Relaxed structures: C2/m In2Ge2O7(010) on R-3m Sb2Te2Se(0001)

3 cells of In2Ge2O7(010) on 6 of Sb2Te2Se(0001), with [101] along [10-10]; the film is strained by −1.0% and −4.5% in the plane and +3.7% along its normal. The learned potential PET-MAD placed the film on the substrate, for up to three pairs of terminations. DFT then relaxed up to 6 Å on each side of the interface, with the rest of the substrate held and the rest of the film rigid, and the same atoms of each slab alone.

The strained slab of C2/m In2Ge2O7(010) alone (30 Ge, 30 In and 105 O atoms), relaxed in r2SCAN+rVV10:
165
Lattice="0 7.273 0 -12.5972 0 0 0 0 35.84" pbc="T T F"
O -5.491 1.247 7.107
O -1.292 3.672 7.109
O -9.689 6.094 7.109
O -9.319 2.308 7.189
O -5.12 4.735 7.189
O -0.92 7.157 7.188
In -7.402 1.782 7.332
In -3.203 4.208 7.333
In -11.6 6.63 7.332
O -3.395 0.274 8.333
O -11.796 2.693 8.336
O -7.597 5.117 8.339
Ge -4.672 1.421 8.675
Ge -10.219 2.11 8.686
Ge -0.472 3.844 8.676
Ge -6.02 4.535 8.687
Ge -8.871 6.268 8.677
Ge -1.821 6.96 8.685
O -7.939 0.476 8.908
O -3.742 2.902 8.908
O -12.138 5.325 8.908
O -10.694 0.42 8.954
O -6.495 2.844 8.954
O -2.298 5.271 8.955
O -0.993 0.163 10.16
O -5.34 0.921 10.239
O -9.391 2.587 10.161
O -1.142 3.347 10.24
O -5.193 5.011 10.162
O -9.539 5.771 10.242
In -7.374 1.71 10.572
In -3.176 4.135 10.572
In -11.574 6.559 10.572
In -1.076 1.73 11.582
In -9.474 4.154 11.582
In -5.275 6.578 11.582
O -7.253 0.07 11.873
O -11.706 0.94 11.855
O -3.054 2.494 11.873
O -7.506 3.364 11.855
O -11.452 4.918 11.873
O -3.307 5.789 11.855
O -4.452 0.342 13.351
O -9.511 0.466 13.359
O -1.863 0.644 13.351
Ge -10.934 1.441 13.352
Ge -3.846 1.996 13.351
O -0.253 2.766 13.351
O -5.312 2.891 13.359
O -10.261 3.069 13.351
Ge -6.735 3.865 13.352
Ge -12.244 4.42 13.351
O -8.651 5.19 13.351
O -1.113 5.315 13.359
O -6.062 5.493 13.351
Ge -2.536 6.29 13.352
Ge -8.045 6.845 13.351
O -7.273 0.046 14.857
O -11.689 0.96 14.868
O -3.074 2.471 14.857
O -7.49 3.384 14.868
O -11.472 4.895 14.857
O -3.291 5.809 14.868
In -1.082 1.714 15.107
In -9.48 4.138 15.107
In -5.281 6.562 15.107
In -7.379 1.714 16.163
In -3.18 4.139 16.163
In -11.579 6.563 16.163
O -0.977 0.045 16.412
O -5.389 0.957 16.406
O -9.375 2.469 16.412
O -1.19 3.381 16.406
O -5.176 4.894 16.412
O -9.588 5.806 16.406
O -10.751 0.342 17.919
O -3.213 0.466 17.928
O -8.161 0.644 17.92
Ge -4.635 1.441 17.921
Ge -10.145 1.996 17.919
O -6.552 2.766 17.919
O -11.611 2.891 17.928
O -3.962 3.069 17.92
Ge -0.436 3.865 17.921
Ge -5.946 4.42 17.919
O -2.353 5.19 17.919
O -7.412 5.315 17.928
O -12.36 5.493 17.92
Ge -8.834 6.29 17.921
Ge -1.746 6.845 17.919
O -0.974 0.046 19.425
O -5.391 0.96 19.437
O -9.372 2.471 19.425
O -1.192 3.384 19.437
O -5.173 4.895 19.425
O -9.59 5.809 19.437
In -7.38 1.714 19.675
In -3.181 4.138 19.675
In -11.58 6.562 19.675
In -1.081 1.714 20.732
In -9.479 4.139 20.732
In -5.28 6.563 20.732
O -7.276 0.045 20.98
O -11.688 0.957 20.974
O -3.076 2.469 20.98
O -7.489 3.381 20.974
O -11.475 4.894 20.98
O -3.29 5.806 20.974
O -4.452 0.342 22.488
O -9.511 0.466 22.496
O -1.863 0.644 22.488
Ge -10.934 1.441 22.489
Ge -3.846 1.996 22.488
O -0.253 2.766 22.488
O -5.312 2.891 22.496
O -10.261 3.069 22.488
Ge -6.735 3.865 22.489
Ge -12.244 4.42 22.488
O -8.651 5.19 22.488
O -1.113 5.315 22.496
O -6.062 5.493 22.488
Ge -2.536 6.29 22.489
Ge -8.045 6.845 22.488
O -7.253 0.065 23.967
O -11.707 0.945 23.99
O -3.054 2.489 23.967
O -7.508 3.369 23.99
O -11.452 4.913 23.967
O -3.309 5.793 23.99
In -1.076 1.73 24.257
In -9.474 4.155 24.257
In -5.275 6.579 24.257
In -7.375 1.709 25.265
In -3.176 4.133 25.265
In -11.574 6.557 25.265
O -5.35 0.925 25.595
O -1.151 3.349 25.595
O -9.549 5.774 25.595
O -0.982 0.166 25.686
O -9.38 2.59 25.686
O -5.181 5.014 25.686
O -10.666 0.415 26.888
O -7.927 0.466 26.929
O -6.467 2.84 26.888
O -3.728 2.891 26.929
O -12.126 5.315 26.929
O -2.268 5.264 26.888
Ge -4.684 1.428 27.161
Ge -10.223 2.115 27.152
Ge -0.485 3.852 27.161
Ge -6.024 4.539 27.152
Ge -8.883 6.277 27.161
Ge -1.825 6.963 27.152
O -3.413 0.258 27.482
O -11.811 2.682 27.482
O -7.612 5.106 27.482
In -7.404 1.779 28.504
In -3.205 4.204 28.504
In -11.603 6.628 28.504
O -9.319 2.313 28.648
O -5.12 4.738 28.648
O -0.921 7.162 28.648
O -5.496 1.242 28.735
O -1.297 3.666 28.735
O -9.695 6.09 28.735
